Relaxed surfaces of Sc7B12PbBi (Pmm2)

Miller indices refer to the conventional cell with roughly a = 3.2 Å, b = 29.7 Å, c = 5.5 Å. A slab's termination, or an adsorbate's site, needn't be the most stable one. Unless it was free, the lattice is the bulk crystal's, which may come from another functional.

A (010) slab (24 B, 2 Bi, 2 Pb and 14 Sc atoms), relaxed in r2SCAN+rVV10:
42
Lattice="3.1768 0 0 0 5.4992 0 0 0 41.3594" pbc="T T F"
Pb 0 3.713 7.313
Bi 1.588 0.944 7.732
Sc 1.588 2.759 10.218
Sc 0 5.483 10.236
B 1.588 0.914 11.899
B 0 1.829 11.881
B 0 3.66 11.892
B 1.588 4.578 11.893
Sc 1.588 2.746 13.676
Sc 0 5.495 13.676
B 1.588 0.912 15.417
B 0 1.829 15.416
B 0 3.662 15.416
B 1.588 4.579 15.418
Sc 1.588 2.745 17.172
Sc 0 5.496 17.174
B 1.588 0.913 18.926
B 0 1.83 18.926
B 0 3.662 18.926
B 1.588 4.579 18.926
Sc 1.588 2.746 20.68
Sc 0 5.495 20.68
B 1.588 0.913 22.433
B 0 1.83 22.433
B 0 3.662 22.433
B 1.588 4.579 22.434
Sc 1.588 2.745 24.188
Sc 0 5.496 24.186
B 1.588 0.912 25.943
B 0 1.829 25.943
B 0 3.662 25.943
B 1.588 4.579 25.941
Sc 1.588 2.746 27.683
Sc 0 5.495 27.683
B 1.588 0.914 29.46
B 0 1.829 29.478
B 0 3.66 29.467
B 1.588 4.578 29.466
Sc 1.588 2.759 31.141
Sc 0 5.483 31.124
Bi 1.588 0.944 33.628
Pb 0 3.713 34.047

A (141) slab (120 B, 10 Bi, 10 Pb and 70 Sc atoms), relaxed in r2SCAN+rVV10 with the first 71 atoms held:
210
Lattice="6.3508 0 0 0.0055 31.7036 0 0 0 27.6932" pbc="T T F"
Sc 4.778 22.845 11.454
Sc 1.598 22.875 11.463
B 1.601 28.36 11.538
B 4.776 28.359 11.537
B 0.011 11.413 12.111
B 3.183 11.423 12.112
Pb 4.729 19.623 12.187
B 1.595 3.871 12.252
B 4.771 3.871 12.252
Bi 1.541 19.856 12.266
Sc 1.597 9.431 12.355
Sc 4.771 9.429 12.353
B 0.012 28.04 12.397
B 3.187 28.041 12.397
Sc 0.008 1.908 12.504
Sc 3.183 1.908 12.503
B 0.008 7.48 12.61
B 3.184 7.478 12.61
Sc 1.599 26.092 12.653
Sc 4.775 26.089 12.653
B 1.6 31.65 12.755
B 4.776 31.65 12.755
B 0.01 24.1 12.893
B 3.188 24.092 12.892
B 1.596 7.162 13.47
B 4.771 7.161 13.47
Sc 4.771 12.646 13.543
Bi 6.303 15.37 13.539
Sc 1.6 12.674 13.557
Pb 3.139 15.598 13.631
B 0.012 31.332 13.615
B 3.188 31.331 13.615
Sc 0.008 5.199 13.722
Sc 3.183 5.196 13.72
B 0.01 10.792 13.836
B 3.182 10.785 13.832
B 1.6 23.789 13.758
B 4.772 23.78 13.753
Sc 1.599 29.37 13.867
Sc 4.775 29.366 13.866
B 1.595 3.234 13.972
B 4.771 3.234 13.972
Sc 0.009 21.92 14.042
Sc 3.189 21.89 14.034
B 0.012 27.406 14.118
B 3.186 27.404 14.117
B 1.594 10.468 14.692
B 4.773 10.458 14.691
B 0.006 2.916 14.832
B 3.182 2.916 14.832
Pb 3.139 18.668 14.767
Bi 6.303 18.901 14.846
Sc 0.008 8.477 14.935
Sc 3.182 8.474 14.933
B 1.598 27.087 14.977
B 4.774 27.085 14.977
Sc 1.594 0.954 15.083
Sc 4.77 0.954 15.084
B 1.595 6.524 15.189
B 4.77 6.525 15.19
Sc 0.01 25.137 15.233
Sc 3.186 25.134 15.233
B 0.011 30.695 15.335
B 3.187 30.695 15.335
B 1.599 23.137 15.472
B 4.771 23.145 15.473
B 3.182 6.206 16.049
B 0.007 6.207 16.05
Sc 0.011 11.72 16.137
Sc 3.182 11.691 16.123
Bi 4.714 14.415 16.119
Bi 2.975 16.694 7.225
Sc 1.601 27.889 7.568
Sc 4.777 27.885 7.568
B 0.011 9.122 7.819
B 3.187 9.123 7.821
B 1.596 1.594 7.948
B 4.771 1.595 7.948
Sc 1.642 14.052 7.921
Pb 5.679 18.115 7.908
B 0.015 26.171 7.991
B 3.189 26.171 7.991
B 1.598 8.983 8.243
B 4.773 8.98 8.242
Sc 4.755 14.342 8.211
B 0.008 1.438 8.376
B 3.183 1.438 8.376
Sc 0.008 6.874 8.547
Sc 3.184 6.875 8.547
B 4.778 25.747 8.664
B 1.602 25.751 8.668
Sc 1.601 31.084 8.724
Sc 4.776 31.085 8.723
Bi 1.628 21.28 8.76
Sc 0.027 23.867 8.819
Sc 3.183 23.871 8.817
B 6.352 12.79 8.904
B 3.202 12.795 8.954
Pb 4.798 20.951 9.044
B 1.596 5.207 9.102
B 4.771 5.207 9.101
B 0.012 29.225 9.05
B 3.189 29.226 9.05
B 1.601 12.419 9.624
B 4.779 12.459 9.658
B 0.008 4.832 9.76
B 3.183 4.833 9.761
Sc 0.008 10.473 9.777
Sc 3.188 10.482 9.776
Sc 1.595 2.903 9.931
Sc 4.771 2.903 9.931
Bi 1.339 16.434 9.935
B 1.601 28.947 9.858
B 4.776 28.948 9.858
B 1.597 8.412 10.041
B 4.772 8.411 10.041
B 0.008 0.847 10.174
B 3.183 0.847 10.175
Sc 0.014 27.014 10.173
Sc 3.188 27.013 10.173
B 4.777 25.02 10.345
B 1.602 25.044 10.353
Pb 4.504 16.712 10.713
B 0.009 8.118 10.875
B 3.184 8.117 10.876
B 1.595 0.557 11.02
B 4.771 0.556 11.02
Sc 0.021 13.742 11.014
Sc 3.167 13.759 11.064
Sc 1.595 6.176 11.219
Sc 4.772 6.174 11.218
B 0.011 24.697 11.181
B 3.189 24.695 11.181
B 1.595 11.777 11.286
B 4.776 11.77 11.295
Sc 0.013 30.312 11.295
Sc 3.188 30.312 11.295
B 0.008 4.158 11.435
B 3.183 4.158 11.435
B 1.599 30.399 16.165
B 4.774 30.397 16.164
Sc 1.594 4.248 16.28
Sc 4.77 4.248 16.28
B 0.009 22.82 16.314
B 3.188 22.809 16.312
B 1.596 9.85 16.413
B 4.773 9.855 16.412
Sc 0.011 28.43 16.437
Sc 3.186 28.427 16.436
B 0.007 2.333 16.532
B 3.182 2.332 16.532
Sc 1.599 20.856 16.545
Pb 1.53 14.547 16.648
Sc 4.764 20.875 16.569
B 1.599 26.473 16.713
B 4.774 26.473 16.714
B 3.185 9.506 17.247
B 0.01 9.521 17.251
B 1.595 2.032 17.378
B 4.769 2.032 17.379
Sc 1.597 7.508 17.423
Sc 4.771 7.507 17.423
Sc 0.006 0.049 17.557
Sc 3.182 0.049 17.557
B 0.012 26.18 17.557
B 3.186 26.18 17.556
B 0.007 5.553 17.744
B 3.183 5.555 17.744
Sc 1.598 24.086 17.828
Sc 4.775 24.102 17.818
Pb 1.639 17.675 17.926
Bi 4.79 18.097 17.946
B 1.599 29.817 17.864
B 4.775 29.817 17.865
B 0.007 22.113 17.97
B 3.193 22.132 17.983
B 1.595 5.263 18.544
B 4.771 5.264 18.544
B 1.598 21.746 18.668
B 4.78 21.777 18.717
B 0.011 29.536 18.673
B 3.187 29.536 18.673
Sc 1.596 10.642 18.79
Sc 4.781 10.631 18.795
Sc 0.007 3.302 18.876
Sc 3.182 3.303 18.876
B 0.011 8.757 18.935
B 3.185 8.765 18.936
Sc 1.599 27.67 19.005
Sc 4.774 27.671 19.005
B 1.594 1.339 19.063
B 4.77 1.339 19.063
Bi 3.24 13.207 19.116
Pb 0.029 13.372 19.303
B 3.186 25.6 19.349
B 0.01 25.6 19.351
B 1.598 8.331 19.606
B 4.773 8.326 19.607
Sc 0.042 20.288 19.555
Sc 3.167 20.341 19.585
B 0.006 0.923 19.736
B 3.182 0.923 19.736
B 1.599 25.458 19.774
B 4.773 25.457 19.776
Sc 0.009 6.6 20.02
Sc 3.184 6.599 20.021
Sc 1.6 30.9 20.153
Sc 4.775 30.9 20.154
Pb 5.568 16.439 20.438
Bi 1.757 18.091 21.055

A (120) slab (96 B, 8 Bi, 8 Pb and 56 Sc atoms), relaxed in r2SCAN+rVV10 with the first 62 atoms held:
168
Lattice="5.4992 0 0 0 30.4042 0 0 0 27.2362" pbc="T T F"
Sc 0.005 26.313 11.378
Sc 2.759 19.177 11.477
B 0.922 4.813 11.656
B 4.589 4.812 11.656
B 1.839 28.026 11.744
B 3.671 28.026 11.744
Pb 3.619 12.938 11.768
B 0.924 20.825 11.829
B 4.586 20.817 11.827
Sc 2.756 6.517 12.02
Sc 0.005 29.74 12.11
Sc 2.756 22.559 12.2
B 0.924 8.252 12.391
B 4.586 8.26 12.393
B 1.839 1.05 12.476
B 3.671 1.05 12.476
Pb 3.619 16.139 12.452
B 0.922 24.263 12.564
B 4.589 24.264 12.564
Sc 2.759 9.899 12.743
Sc 0.005 2.764 12.842
Sc 2.755 25.977 12.93
Sc 0.004 18.876 13.037
B 1.838 4.482 13.21
B 3.672 4.483 13.21
Bi 0.856 12.365 13.27
B 0.922 27.694 13.297
B 4.588 27.694 13.297
B 1.84 20.477 13.379
B 3.669 20.484 13.38
Sc 0.005 6.182 13.573
Sc 2.756 29.408 13.663
Sc 0.005 22.23 13.754
B 1.84 7.936 13.948
B 3.669 7.929 13.946
B 0.922 0.719 14.03
B 4.588 0.719 14.03
Bi 0.856 16.047 14.057
B 1.838 23.93 14.117
B 3.672 23.93 14.117
Sc 0.004 9.537 14.29
Sc 2.755 2.436 14.397
Sc 0.005 25.649 14.484
Sc 2.759 18.513 14.584
B 0.922 4.149 14.763
B 4.589 4.149 14.763
Pb 3.619 12.274 14.875
B 0.924 20.161 14.936
B 4.586 20.153 14.934
B 1.839 27.362 14.85
B 3.671 27.362 14.85
Sc 2.756 5.853 15.127
Sc 0.005 29.077 15.217
Sc 2.756 21.895 15.306
B 0.924 7.588 15.498
B 4.586 7.596 15.499
B 1.839 0.386 15.583
B 3.671 0.387 15.583
Pb 3.619 15.475 15.559
B 0.922 23.6 15.671
B 4.589 23.6 15.671
Sc 2.759 9.235 15.85
Bi 0.927 17.863 7.423
Sc 2.755 0.258 7.538
Sc 5.492 10.026 7.493
Sc 0 23.576 7.631
B 0.82 1.9 8.022
B 4.69 1.9 8.021
Sc 2.755 3.697 8.143
B 1.976 9.174 8.068
B 3.521 9.172 8.069
B 1.937 25.204 8.101
B 3.569 25.202 8.102
Sc 2.716 20.272 8.178
Sc 0.005 27.036 8.219
B 0.814 5.383 8.765
B 4.695 5.382 8.765
Sc 2.752 7.054 8.818
Pb 3.639 17.298 8.825
B 1.901 28.753 8.796
B 3.608 28.752 8.797
Bi 0.052 12.563 8.943
B 4.641 21.649 8.871
B 0.855 21.657 8.881
Pb 2.835 14.293 9.016
Sc 0.005 30.281 9.027
Sc 2.752 23.208 9.14
B 0.896 8.876 9.344
B 4.603 8.875 9.346
B 1.857 1.674 9.401
B 3.653 1.673 9.401
B 0.902 24.952 9.484
B 4.605 24.954 9.485
Sc 2.749 10.757 9.591
Sc 0.005 3.36 9.782
Sc 0.003 19.603 9.824
Sc 2.754 26.679 9.838
B 1.859 5.106 10.116
B 3.651 5.105 10.116
B 0.924 28.328 10.214
B 4.586 28.328 10.213
B 1.83 21.169 10.294
B 3.672 21.175 10.291
Sc 0.006 6.864 10.498
Bi 0.881 16.738 10.627
Sc 2.755 30.083 10.626
Sc 0.004 22.939 10.713
B 1.836 8.6 10.848
B 3.67 8.593 10.843
B 0.915 1.362 10.96
B 4.595 1.362 10.96
B 1.848 24.612 11.047
B 3.66 24.612 11.046
Sc 0.005 10.261 11.132
Sc 2.754 3.091 11.291
Sc 0.005 2.1 15.946
Sc 2.754 25.331 16.039
Sc 0.004 18.151 16.19
B 1.841 3.821 16.271
B 3.667 3.821 16.272
B 0.913 27.047 16.382
B 4.596 27.047 16.382
B 1.836 19.809 16.478
B 3.67 19.815 16.483
Sc 0.004 5.494 16.611
Bi 0.883 11.685 16.697
Sc 0.005 21.543 16.824
Sc 2.755 28.725 16.751
B 1.829 7.257 17.031
B 3.673 7.251 17.034
B 0.902 0.08 17.127
B 4.608 0.08 17.128
B 1.859 23.295 17.208
B 3.65 23.296 17.208
Sc 2.754 1.82 17.451
Sc 0.003 8.826 17.497
Sc 0.005 24.99 17.486
Sc 2.748 17.645 17.733
B 0.9 3.493 17.832
B 4.607 3.491 17.832
B 1.858 26.682 17.936
B 3.651 26.682 17.935
B 0.897 19.53 17.981
B 4.603 19.532 17.98
Sc 2.752 5.237 18.18
Pb 2.844 14.13 18.324
B 0.855 6.779 18.443
Bi 0.058 15.849 18.378
Sc 0.005 28.508 18.4
B 4.641 6.787 18.453
Pb 3.639 11.127 18.497
Sc 2.751 21.351 18.511
B 1.952 30.214 18.469
B 3.558 30.214 18.469
B 0.817 23.005 18.563
B 4.691 23.006 18.562
Sc 0.006 1.477 19.101
Sc 2.716 8.162 19.146
B 1.934 3.256 19.221
B 3.572 3.257 19.219
Sc 2.754 24.709 19.159
B 0.78 26.424 19.184
B 4.73 26.424 19.184
B 1.976 19.228 19.257
B 3.52 19.231 19.255
Sc 0 4.871 19.7
Sc 5.492 18.382 19.834
Bi 0.926 10.569 19.902

A (141) slab (120 B, 10 Bi, 10 Pb and 70 Sc atoms), relaxed in r2SCAN+rVV10 with the first 71 atoms held:
210
Lattice="6.3508 0 0 0.0055 31.7036 0 0 0 27.7993" pbc="T T F"
Sc 4.773 19.026 11.56
Sc 1.593 19.056 11.569
B 1.595 24.541 11.644
B 4.77 24.54 11.643
B 0.006 7.594 12.217
B 3.177 7.604 12.219
Pb 4.723 15.804 12.293
B 1.59 0.052 12.358
B 4.766 0.052 12.358
Bi 1.536 16.037 12.372
Sc 1.592 5.613 12.461
Sc 4.766 5.61 12.459
B 0.007 24.221 12.503
B 3.182 24.223 12.504
Sc 0.008 29.793 12.61
Sc 3.183 29.793 12.61
B 0.003 3.661 12.716
B 3.179 3.66 12.716
Sc 1.593 22.273 12.76
Sc 4.77 22.27 12.759
B 1.595 27.831 12.861
B 4.771 27.831 12.862
B 0.004 20.281 12.999
B 3.183 20.273 12.998
B 1.59 3.343 13.576
B 4.765 3.342 13.576
Sc 4.765 8.827 13.649
Bi 6.297 11.551 13.645
Sc 1.595 8.855 13.663
Pb 3.134 11.779 13.737
B 0.006 27.513 13.721
B 3.182 27.513 13.721
Sc 0.002 1.38 13.828
Sc 3.177 1.377 13.826
B 0.004 6.973 13.943
B 3.177 6.966 13.938
B 1.595 19.97 13.864
B 4.766 19.962 13.859
Sc 4.769 25.548 13.972
Sc 1.594 25.551 13.973
Sc 0.004 18.102 14.149
Sc 3.184 18.071 14.14
B 1.595 31.119 14.078
B 4.771 31.119 14.078
B 0.006 23.587 14.224
B 3.181 23.585 14.223
B 1.588 6.649 14.798
B 4.767 6.639 14.797
Pb 3.134 14.849 14.873
B 0.006 30.801 14.938
B 3.182 30.801 14.938
Sc 0.003 4.658 15.041
Sc 3.177 4.655 15.039
Bi 6.297 15.082 14.952
B 1.593 23.268 15.083
B 4.769 23.267 15.083
Sc 1.594 28.839 15.189
Sc 4.77 28.838 15.19
B 1.59 2.705 15.296
B 4.765 2.707 15.296
Sc 0.004 21.318 15.339
Sc 3.181 21.315 15.339
B 0.006 26.876 15.441
B 3.182 26.876 15.441
B 1.593 19.318 15.578
B 4.766 19.327 15.579
B 0.001 2.389 16.156
B 3.176 2.387 16.155
Sc 0.006 7.901 16.243
Sc 3.176 7.872 16.229
Bi 4.708 10.596 16.225
Bi 2.967 12.863 7.323
Sc 0.006 31.671 7.613
Sc 1.596 24.107 7.675
Sc 4.771 24.101 7.673
B 0.005 5.296 7.918
B 3.182 5.273 7.93
Sc 1.637 10.222 8.022
Pb 5.661 14.298 8.014
B 1.587 29.668 8.039
B 4.781 29.672 8.037
B 0.009 22.375 8.091
B 3.183 22.373 8.091
B 1.592 5.148 8.348
B 4.769 5.144 8.348
Sc 4.75 10.521 8.319
B 0.008 29.355 8.542
B 3.184 29.368 8.514
Sc 3.178 3 8.615
Sc 0.002 3.083 8.708
B 4.772 21.946 8.761
B 1.596 21.951 8.765
Sc 1.602 27.372 8.825
Sc 4.764 27.374 8.822
Bi 1.614 17.477 8.859
Sc 0.02 20.066 8.921
Sc 3.176 20.069 8.92
B 6.346 8.964 9.011
B 1.565 1.276 9.089
B 4.791 1.277 9.088
B 3.197 8.971 9.062
Pb 4.782 17.14 9.147
B 0.007 25.445 9.148
B 3.184 25.44 9.148
B 1.596 8.593 9.73
B 4.774 8.634 9.764
B 0.002 0.948 9.879
B 3.177 0.979 9.851
Sc 0.002 6.647 9.88
Sc 3.182 6.661 9.878
Bi 1.321 12.609 10.027
B 1.596 25.163 9.951
B 4.77 25.165 9.951
B 1.597 4.577 10.14
B 4.76 4.575 10.141
Sc 1.608 30.737 10.101
Sc 4.758 30.737 10.1
Sc 0.007 23.216 10.273
Sc 3.183 23.216 10.273
B 0.007 28.712 10.316
B 3.184 28.717 10.303
B 4.771 21.21 10.448
B 1.596 21.236 10.456
Pb 4.489 12.892 10.815
B 0.003 4.283 10.981
B 3.179 4.274 10.974
Sc 0.015 9.922 11.118
B 4.768 28.435 11.15
Sc 3.16 9.94 11.167
B 1.598 28.435 11.15
Sc 1.589 2.329 11.28
Sc 4.767 2.326 11.279
B 0.006 20.887 11.284
B 3.183 20.885 11.284
B 4.77 7.945 11.399
B 1.589 7.952 11.391
Sc 0.007 26.492 11.402
Sc 3.182 26.494 11.403
B 3.178 0.352 11.52
B 0.002 0.343 11.551
B 1.594 26.586 16.249
B 4.769 26.575 16.279
Sc 1.589 0.434 16.396
Sc 4.765 0.433 16.395
B 0.004 19.001 16.419
B 3.182 18.99 16.417
B 1.59 6.037 16.517
B 4.767 6.041 16.516
Sc 0.007 24.601 16.521
Sc 3.18 24.599 16.52
B 3.184 30.195 16.649
B 6.355 30.196 16.648
Sc 1.594 17.034 16.652
Sc 4.758 17.054 16.676
Pb 1.524 10.735 16.751
B 1.593 22.645 16.819
B 4.768 22.653 16.827
B 0.004 5.709 17.355
B 3.179 5.696 17.351
Sc 1.592 3.706 17.523
Sc 4.765 3.704 17.523
B 1.596 29.919 17.483
B 4.769 29.913 17.495
B 3.187 22.349 17.658
B 6.35 22.349 17.66
Sc 3.195 27.893 17.699
Sc 6.345 27.894 17.698
B 0.001 1.756 17.847
B 3.178 1.759 17.847
Sc 1.593 20.266 17.934
Sc 4.769 20.276 17.927
B 4.769 25.95 17.948
B 1.594 25.979 17.919
Pb 1.634 13.859 18.039
Bi 4.786 14.277 18.049
B 3.187 18.313 18.09
B 6.353 18.294 18.076
B 1.59 1.475 18.648
B 4.765 1.482 18.648
B 0.032 25.651 18.71
B 3.155 25.651 18.711
B 1.594 17.925 18.774
B 4.775 17.955 18.822
Sc 1.59 6.835 18.895
Sc 4.776 6.824 18.899
B 0.005 4.952 19.037
B 3.179 4.96 19.037
Sc 3.189 31.254 18.975
Sc 6.352 31.253 18.973
Sc 1.594 23.845 19.092
Bi 3.232 9.398 19.219
Sc 4.769 23.932 19.187
B 1.594 29.274 19.257
B 4.769 29.26 19.285
Pb 0.02 9.564 19.403
B 0.006 21.784 19.456
B 3.179 21.783 19.453
B 1.592 4.526 19.709
B 4.767 4.523 19.71
Sc 0.038 16.466 19.66
Sc 3.161 16.52 19.691
B 0.015 28.959 19.76
B 3.172 28.958 19.762
B 1.592 21.638 19.883
B 4.767 21.663 19.875
Sc 0.003 2.805 20.127
Sc 3.179 2.806 20.13
Sc 1.594 26.959 20.187
Pb 5.556 12.626 20.546
Bi 1.747 14.275 21.17

A (102) slab (120 B, 10 Bi, 10 Pb and 70 Sc atoms), relaxed in r2SCAN+rVV10 with the first 84 atoms held:
210
Lattice="8.4029 0 0 0 29.733 0 0 0 25.641" pbc="T T F"
B 4.805 1.753 10.914
B 4.805 5.263 10.915
B 4.803 8.787 10.913
Pb 4.771 13.23 10.875
Pb 4.771 16.503 10.875
B 4.803 20.946 10.913
B 4.805 24.47 10.915
B 4.805 27.98 10.914
Sc 3.004 0 11.261
Sc 3.004 3.509 11.261
Sc 3.004 7.004 11.262
Sc 3.007 10.462 11.264
Sc 3.007 19.271 11.264
Sc 3.004 22.729 11.262
Sc 3.004 26.224 11.261
B 1.204 1.753 11.608
B 1.203 5.262 11.608
B 1.204 8.794 11.609
B 1.204 20.939 11.609
B 1.203 24.471 11.608
B 1.204 27.98 11.608
Bi 7.762 12.984 11.904
Bi 7.762 16.749 11.904
B 7.805 1.753 11.954
B 7.805 5.261 11.954
B 7.807 8.777 11.956
B 7.807 20.956 11.956
B 7.805 24.472 11.954
B 7.805 27.98 11.954
Sc 6.004 0 12.3
Sc 6.004 3.505 12.301
Sc 6.004 7.001 12.3
Sc 6.004 10.431 12.3
Sc 6.004 19.302 12.3
Sc 6.004 22.732 12.3
Sc 6.004 26.228 12.301
B 4.204 1.753 12.647
B 4.204 5.26 12.647
B 4.202 8.786 12.646
B 4.202 20.947 12.646
B 4.204 24.473 12.647
B 4.204 27.98 12.647
B 2.403 1.753 12.993
B 2.403 5.263 12.994
B 2.401 8.787 12.992
Pb 2.369 13.23 12.954
Pb 2.369 16.503 12.954
B 2.401 20.946 12.992
B 2.403 24.47 12.994
B 2.403 27.98 12.993
Sc 0.602 0 13.34
Sc 0.602 3.509 13.34
Sc 0.602 7.004 13.341
Sc 0.605 10.462 13.343
Sc 0.605 19.271 13.343
Sc 0.602 22.729 13.341
Sc 0.602 26.224 13.34
B 7.204 1.753 13.687
B 7.204 5.262 13.687
B 7.205 8.794 13.688
B 7.205 20.939 13.688
B 7.204 24.471 13.687
B 7.204 27.98 13.687
B 5.403 1.753 14.033
B 5.403 5.261 14.033
B 5.405 8.777 14.035
Bi 5.36 12.984 13.983
Bi 5.36 16.749 13.983
B 5.405 20.956 14.035
B 5.403 24.472 14.033
B 5.403 27.98 14.033
Sc 3.602 0 14.379
Sc 3.602 3.505 14.38
Sc 3.602 7.001 14.379
Sc 3.602 10.431 14.379
Sc 3.602 19.302 14.379
Sc 3.602 22.732 14.379
Sc 3.602 26.228 14.38
B 1.802 1.753 14.726
B 1.802 5.26 14.726
B 1.8 8.786 14.725
B 1.8 20.947 14.725
B 1.802 24.473 14.726
B 1.802 27.98 14.726
Bi 4.07 12.747 7.319
Bi 4.07 16.986 7.319
B 5.893 1.798 7.85
B 5.897 8.741 7.849
B 5.897 20.992 7.849
B 5.893 27.935 7.85
Sc 2.413 10.162 7.882
Sc 2.413 19.571 7.882
Sc 2.386 0 8.035
B 4.312 1.816 7.977
B 4.32 8.684 7.961
B 4.32 21.049 7.961
B 4.312 27.917 7.977
Sc 2.337 3.404 8.129
Sc 2.337 26.329 8.129
Sc 2.35 7.009 8.151
Sc 2.35 22.724 8.151
B 0.618 1.741 8.645
B 0.623 8.751 8.615
Pb 7.061 13.282 8.594
Pb 7.061 16.451 8.594
B 0.623 20.981 8.615
B 0.618 27.992 8.645
B 7.269 1.774 8.771
B 0.56 5.248 8.75
B 7.272 8.802 8.76
B 7.272 20.931 8.76
B 0.56 24.485 8.75
B 7.269 27.959 8.771
B 7.413 5.254 9.089
Sc 5.359 10.568 9.133
Sc 5.359 19.165 9.133
B 7.413 24.479 9.089
Sc 5.394 0 9.218
Sc 5.397 3.615 9.173
Sc 5.419 6.916 9.183
Sc 5.419 22.817 9.183
Sc 5.397 26.118 9.173
Bi 1.865 12.842 9.369
Bi 1.865 16.891 9.369
B 3.595 1.767 9.56
B 3.566 5.263 9.58
B 3.603 8.764 9.56
B 3.603 20.969 9.56
B 3.566 24.47 9.58
B 3.595 27.966 9.56
B 1.793 1.748 9.898
B 1.838 5.256 9.895
B 1.8 8.753 9.889
B 1.8 20.98 9.889
B 1.838 24.477 9.895
B 1.793 27.985 9.898
Sc 8.381 0 10.208
Sc 0.033 10.458 10.153
Sc 0.033 19.275 10.153
Sc 0.006 3.454 10.263
Sc 0.003 7.062 10.254
Sc 0.003 22.671 10.254
Sc 0.006 26.279 10.263
B 6.581 1.764 10.58
B 6.59 5.262 10.592
B 6.589 8.798 10.562
B 6.589 20.935 10.562
B 6.59 24.471 10.592
B 6.581 27.969 10.58
B 0.002 8.786 15.039
B 0.002 20.947 15.039
B 0.031 1.733 15.061
B 0.038 5.263 15.076
B 0.038 24.47 15.076
B 0.031 28 15.061
Sc 6.581 0 15.325
Pb 0.227 13.11 15.318
Pb 0.227 16.623 15.318
Sc 6.614 3.547 15.38
Sc 6.624 6.984 15.411
Sc 6.618 10.516 15.425
Sc 6.618 19.217 15.425
Sc 6.624 22.749 15.411
Sc 6.614 26.186 15.38
B 4.778 1.748 15.738
B 4.821 5.259 15.728
B 4.795 8.767 15.711
B 4.795 20.966 15.711
B 4.821 24.474 15.728
B 4.778 27.985 15.738
B 3.056 8.76 16.048
B 3.056 20.973 16.048
B 3.034 1.723 16.066
B 3.009 5.249 16.079
B 3.009 24.484 16.079
B 3.034 28.01 16.066
Sc 1.194 0 16.485
Sc 1.217 3.399 16.48
Sc 1.201 7.091 16.5
Sc 1.201 22.642 16.5
Sc 1.217 26.334 16.48
B 7.617 1.742 16.57
B 7.681 8.785 16.634
Sc 1.197 10.24 16.627
Sc 1.197 19.493 16.627
B 7.681 20.948 16.634
B 7.617 27.99 16.57
Bi 2.955 12.698 16.795
Bi 2.955 17.035 16.795
B 6.049 1.755 16.91
B 7.749 5.24 16.869
B 7.749 24.493 16.869
B 6.049 27.978 16.91
B 5.998 5.234 17
B 6.047 8.767 16.971
B 6.047 20.966 16.971
B 5.998 24.499 17
Pb 5.954 13.258 17.259
Pb 5.954 16.475 17.259
Sc 4.323 0 17.419
Sc 4.294 3.576 17.512
Sc 4.327 6.881 17.537
Sc 4.327 22.852 17.537
Sc 4.294 26.157 17.512
Sc 4.287 10.151 17.616
Sc 4.287 19.582 17.616
B 2.298 5.244 17.673
B 2.298 24.489 17.673
B 0.724 5.235 17.793
B 0.724 24.498 17.793

A (021) slab (72 B, 6 Bi, 6 Pb and 42 Sc atoms), relaxed in r2SCAN+rVV10 with the first 52 atoms held:
126
Lattice="3.1768 0 0 0 31.7019 0 0 0 30.2674" pbc="T T F"
B 1.588 19.33 12.109
B 0 26.88 12.251
B 1.588 2.71 12.396
Sc 0 21.322 12.351
Sc 1.588 28.842 12.502
B 1.588 23.272 12.608
Sc 0 4.66 12.651
Pb 0 14.826 12.744
B 0 30.804 12.753
B 1.588 6.645 12.897
Sc 0 18.105 13.541
B 0 23.589 13.468
B 1.588 31.122 13.613
Sc 1.588 25.551 13.719
B 0 6.978 13.751
B 1.588 19.975 13.83
Sc 0 1.381 13.864
Pb 0 11.756 13.88
Sc 1.588 8.862 14.034
B 0 27.516 13.969
B 1.588 3.346 14.115
B 0 20.277 14.695
B 1.588 27.834 14.829
Sc 1.588 22.274 14.932
B 0 3.665 14.974
Sc 0 29.796 15.08
Sc 1.588 5.617 15.23
Bi 1.588 16.006 15.225
B 0 24.224 15.187
B 1.588 0.056 15.332
B 0 7.606 15.468
B 1.588 24.544 16.046
Sc 1.588 19.031 16.135
B 0 0.374 16.192
B 1.588 7.923 16.329
Sc 0 26.509 16.297
Sc 1.588 2.339 16.442
B 0 20.918 16.408
Bi 1.588 12.474 16.531
B 1.588 28.47 16.549
Sc 0 9.784 16.618
B 0 4.302 16.693
B 1.588 21.238 17.267
B 0 28.788 17.408
Sc 0 23.23 17.509
B 1.588 4.618 17.554
Sc 1.588 30.75 17.66
Sc 0 6.568 17.809
B 1.588 25.179 17.765
B 0 1.01 17.91
Pb 0 16.734 17.902
B 1.588 8.553 18.055
Pb 0 12.496 7.1
Sc 0 2.871 7.577
B 1.588 21.62 7.817
B 0 29.162 7.95
B 1.588 4.597 7.989
Sc 0 16.506 8.095
Pb 0 9.571 8.238
B 0 21.765 8.237
B 1.588 29.319 8.375
Sc 1.588 23.871 8.545
B 0 5.02 8.651
Sc 0 31.378 8.726
Sc 1.588 6.899 8.84
B 1.588 17.946 8.912
B 1.588 1.537 9.063
B 0 25.544 9.1
Bi 1.588 14.097 9.473
B 0 18.295 9.636
Sc 1.588 20.269 9.774
B 1.588 25.917 9.756
B 0 1.816 9.87
Sc 0 27.847 9.932
B 0 22.339 10.037
Sc 1.588 3.748 10.173
B 1.588 29.912 10.172
B 0 5.752 10.336
B 1.588 22.631 10.87
Bi 1.588 10.52 11.03
B 0 30.193 11.018
Sc 1.588 17.019 11.058
B 1.588 6.055 11.185
Sc 0 24.573 11.218
Sc 1.588 0.445 11.297
B 0 18.99 11.276
B 1.588 26.595 11.432
Sc 0 7.896 11.458
B 0 2.407 11.569
B 0 25.506 18.596
B 1.588 1.308 18.74
Sc 0 19.961 18.754
Sc 1.588 27.454 18.849
B 0 8.903 18.877
Sc 0 3.279 19.014
B 1.588 21.863 18.977
Sc 1.588 10.877 19.119
B 0 29.374 19.108
B 1.588 5.236 19.293
Pb 0 13.818 19.584
B 0 22.171 19.824
Sc 1.588 24.199 19.993
B 1.588 29.667 19.955
B 0 5.52 20.137
Sc 0 31.66 20.132
B 0 26.148 20.309
B 1.588 1.894 20.443
Sc 1.588 7.617 20.391
B 0 9.58 20.524
Bi 1.588 18.124 20.802
B 1.588 26.436 21.108
B 1.588 9.928 21.232
B 0 2.169 21.25
Sc 1.588 21.086 21.333
Sc 0 28.398 21.445
B 0 22.938 21.521
Sc 1.588 4.044 21.584
B 1.588 30.362 21.644
B 0 6.112 21.927
Sc 0 11.323 22.152
B 1.588 23.372 22.174
B 1.588 6.266 22.349
B 0 30.778 22.309
Bi 1.588 14.026 22.45
Sc 0 25.112 22.585
Sc 1.588 0.809 22.725
